Relaxed point defects in TlBeAsO4 (Pna21)

Each is one defect in a periodic cell, named by the atoms that it adds and removes. Nearby atoms may have rearranged, and its site needn't be the most stable one. Unless it was free, the lattice is the bulk crystal's, which may come from another functional.

One Be vacancy (As16Be15O64Tl16), relaxed in r2SCAN:
111
Lattice="0 -8.1797 -9.8561 0 0 -19.7123 9.9319 16.3594 9.8561" pbc="T T T"
Tl 1.508 -5.221 -26.711
As 1.648 -3.215 -24.401
O 1.945 -4.781 -23.86
O 2.734 -2.078 -23.866
Be 1.438 -5.169 -22.33
As 3.4 0.713 -22.171
O 4.867 1.459 -21.816
O 1.878 -3.872 -21.421
O 3.271 -0.759 -21.345
Tl 0.447 -6.995 -19.819
As 1.615 -3.472 -19.805
Be 3.626 -1.119 -19.798
Tl 5.487 2.955 -19.681
O 0.181 -2.631 -19.541
O 2.906 -2.506 -19.326
O 7.796 6.505 -19.224
O 1.653 -4.891 -18.874
O 3.204 0.141 -18.906
Be 1.348 -5.105 -17.29
As 3.421 0.346 -17.257
Tl 4.66 5.408 -17.26
O 4.704 1.401 -16.978
O 1.952 0.961 -16.663
O 1.897 -3.822 -16.465
O 3.547 -1.098 -16.416
O 6.744 7.938 -16.43
Tl 0.449 -7.035 -14.782
As 1.617 -3.47 -14.84
Be 3.651 -1.176 -14.787
As 6.57 7.56 -14.795
Tl 5.501 2.931 -14.747
O 0.144 -2.677 -14.631
O 5.108 6.751 -14.549
O 2.856 -2.493 -14.269
O 7.821 6.535 -14.335
O 3.215 0.193 -14.064
O 1.658 -4.911 -13.953
O 6.655 8.983 -13.894
Be 1.377 -5.112 -12.371
As 3.342 0.602 -12.448
As 8.293 11.624 -12.373
Tl 4.545 5.254 -12.303
Be 6.418 9.205 -12.3
O 9.79 10.873 -12.265
O 4.792 1.416 -12.143
O 2.096 1.62 -11.968
O 7.16 10.545 -11.766
O 1.771 -3.745 -11.59
O 3.246 -0.796 -11.491
O 6.871 7.864 -11.532
O 8.203 13.046 -11.452
Tl 0.589 -7.169 -9.902
As 1.662 -3.495 -9.928
Be 3.506 -1.006 -9.909
Tl 5.342 2.881 -9.939
As 6.625 7.49 -9.908
Be 8.538 13.306 -9.883
O 5.195 6.617 -9.715
O 0.157 -2.91 -9.447
O 2.85 -2.421 -9.433
O 7.925 6.547 -9.408
O 2.947 0.244 -9.055
O 6.6 8.916 -8.997
O 8.09 11.989 -9.045
Tl 4.481 4.965 -7.49
As 3.23 0.638 -7.441
Be 6.306 9.176 -7.421
As 8.246 11.634 -7.407
Tl 9.38 15.374 -7.256
O 4.692 1.434 -7.249
O 9.722 10.899 -7.077
O 7.016 10.572 -6.96
O 2.004 1.661 -6.937
O 6.722 7.855 -6.599
O 3.202 -0.754 -6.477
O 8.053 13.052 -6.509
O 1.853 -3.271 -6.404
As 6.588 7.489 -4.961
Be 8.489 13.287 -4.971
Be 3.573 -0.882 -4.898
Tl 5.298 2.911 -4.837
O 7.901 6.532 -4.56
O 5.201 6.615 -4.576
O 0.082 -2.763 -4.351
O 3.27 0.491 -4.125
O 6.702 8.93 -4.075
O 8.063 11.985 -4.108
Tl 9.508 15.262 -2.597
Be 6.356 9.188 -2.508
As 8.306 11.607 -2.481
Tl 4.47 5.214 -2.391
O 9.76 10.792 -2.231
O 2.156 1.73 -1.971
O 7.057 10.587 -2.008
O 6.79 7.889 -1.642
O 8.251 13.044 -1.593
As 6.59 7.561 -0.001
Be 8.507 13.26 -0.011
O 5.09 6.84 0.298
O 1.986 3.205 0.705
O 7.81 12.058 0.823
O 6.711 8.999 0.884
Be 6.263 9.241 2.437
O 9.439 10.479 2.43
As 8.137 11.56 2.395
Tl 9.473 15.18 2.452
O 6.827 10.688 2.963
O 8.454 12.926 3.346
Be 8.5 13.236 4.947
O 7.856 12.017 5.759
Tl 9.343 15.262 7.433
